Relaxed structures from a DFT study of gaseous Co(CO); name: carbonylcobalt

They can include metastable forms and fragments. An ion may have rearranged or come apart. Learned potentials proposed many of the starting structures.

The neutral form of Co(CO) (1 C, 1 Co and 1 O atoms, doublet), relaxed in ωB97X-D3(BJ):
3
pbc="F F F"
Co 0.846 1.228 0.284
C -0.104 -0.15 -0.034
O -0.743 -1.077 -0.25

The cation of Co(CO) (1 C, 1 Co and 1 O atoms, charge +1, triplet), relaxed in ωB97X-D3(BJ):
3
pbc="F F F"
Co 0.917 1.331 0.315
C -0.147 -0.214 -0.051
O -0.77 -1.117 -0.264

The anion of Co(CO) (1 C, 1 Co and 1 O atoms, charge -1, triplet), relaxed in ωB97X-D3(BJ):
3
pbc="F F F"
Co 0.856 1.24 0.27
C -0.101 -0.146 -0.031
O -0.755 -1.094 -0.239
